Relaxed structures from a DFT study of C on N's site in ZrN (Fm-3m)

They can include metastable forms and reference structures, such as a clean host or a free molecule. Learned potentials proposed many of the starting structures, and made any amorphous part.

A periodic cell (CN63Zr64), relaxed in PBEsol:
128
Lattice="0 9.1045 9.1045 9.1045 0 9.1045 9.1045 9.1045 0" pbc="T T T"
Zr 2.276 2.275 0.022
Zr 6.828 6.827 0.022
Zr 2.275 0.022 2.275
Zr 0.024 2.275 2.275
C 2.276 2.275 2.275
Zr 4.527 2.275 2.274
Zr 2.275 4.528 2.275
N 4.557 4.556 2.275
N 6.828 6.828 2.275
N 9.099 9.098 2.275
Zr 2.276 2.275 4.528
Zr 6.828 6.827 4.527
N 4.557 2.275 4.556
N 2.276 4.557 4.556
Zr 4.578 4.575 4.574
N 6.825 4.552 4.552
Zr 9.076 4.577 4.576
N 4.553 6.824 4.551
N 9.103 6.83 4.551
Zr 4.58 9.077 4.576
N 6.831 9.102 4.552
Zr 9.078 9.079 4.574
N 11.38 9.098 4.556
N 9.099 11.38 4.556
Zr 6.828 0.024 6.827
N 6.828 2.275 6.827
Zr 6.828 4.526 6.827
N 4.552 4.551 6.824
N 9.104 4.551 6.83
Zr 0.026 6.827 6.827
N 2.276 6.827 6.827
Zr 4.525 6.827 6.827
N 6.828 6.827 6.827
Zr 9.131 6.827 6.827
N 11.38 6.827 6.827
Zr 13.63 6.827 6.827
N 4.552 9.104 6.83
Zr 6.828 9.129 6.827
N 9.104 9.103 6.824
Zr 11.38 9.124 6.834
N 13.657 9.103 6.824
N 6.828 11.38 6.828
Zr 9.126 11.379 6.835
N 11.38 11.38 6.836
Zr 13.634 11.379 6.835
Zr 6.828 13.631 6.827
Zr 11.38 13.635 6.834
N 9.104 13.656 6.824
N 9.099 2.275 9.098
Zr 4.58 4.578 9.078
N 6.831 4.552 9.103
Zr 9.078 4.575 9.08
N 11.38 4.557 9.098
N 4.553 6.83 9.103
Zr 6.828 6.827 9.127
N 9.103 6.824 9.103
Zr 11.38 6.834 9.123
N 13.657 6.825 9.103
N 2.276 9.098 9.097
Zr 4.577 9.079 9.08
N 6.825 9.102 9.103
Zr 9.076 9.077 9.078
N 11.38 9.106 9.107
Zr 13.684 9.077 9.078
N 15.935 9.103 9.103
N 4.557 11.379 9.098
Zr 6.834 11.379 9.124
N 9.107 11.38 9.107
Zr 11.38 11.38 9.129
N 13.653 11.38 9.107
Zr 15.926 11.38 9.123
N 6.825 13.657 9.103
Zr 9.077 13.682 9.078
N 11.38 13.653 9.107
N 9.103 15.935 9.103
Zr 11.38 15.925 9.123
N 9.099 4.556 11.379
N 6.828 6.827 11.379
Zr 9.127 6.835 11.379
N 11.38 6.837 11.379
Zr 13.634 6.835 11.379
N 4.557 9.098 11.379
Zr 6.836 9.124 11.38
N 9.108 9.108 11.379
Zr 11.38 9.13 11.38
N 13.652 9.108 11.379
Zr 15.925 9.125 11.38
N 6.838 11.38 11.379
Zr 9.132 11.38 11.379
N 11.38 11.38 11.379
Zr 13.628 11.38 11.379
N 15.922 11.38 11.379
Zr 6.836 13.635 11.38
Zr 11.38 13.629 11.38
Zr 15.926 13.635 11.38
N 9.108 13.651 11.379
N 13.653 13.651 11.379
Zr 9.127 15.925 11.379
N 11.38 15.922 11.379
Zr 13.634 15.924 11.379
Zr 6.828 6.828 13.631
Zr 11.381 6.834 13.635
Zr 6.834 11.38 13.635
Zr 11.38 11.38 13.63
Zr 15.926 11.38 13.636
Zr 11.38 15.925 13.636
N 9.103 6.825 13.656
N 6.825 9.103 13.656
Zr 9.076 9.078 13.681
N 11.38 9.106 13.652
N 9.107 11.38 13.651
N 13.653 11.38 13.651
N 11.38 13.653 13.652
Zr 13.684 13.682 13.68
N 15.935 13.657 13.656
Zr 18.183 13.68 13.679
N 13.657 15.935 13.656
Zr 13.682 18.184 13.679
N 9.104 9.103 15.935
Zr 11.38 9.124 15.924
Zr 9.126 11.38 15.925
N 11.38 11.38 15.923
Zr 13.634 11.38 15.925
Zr 11.38 13.635 15.924
N 13.657 13.656 15.934
N 15.932 15.932 15.931
Zr 13.682 13.68 18.184
Zr 18.183 18.184 18.185
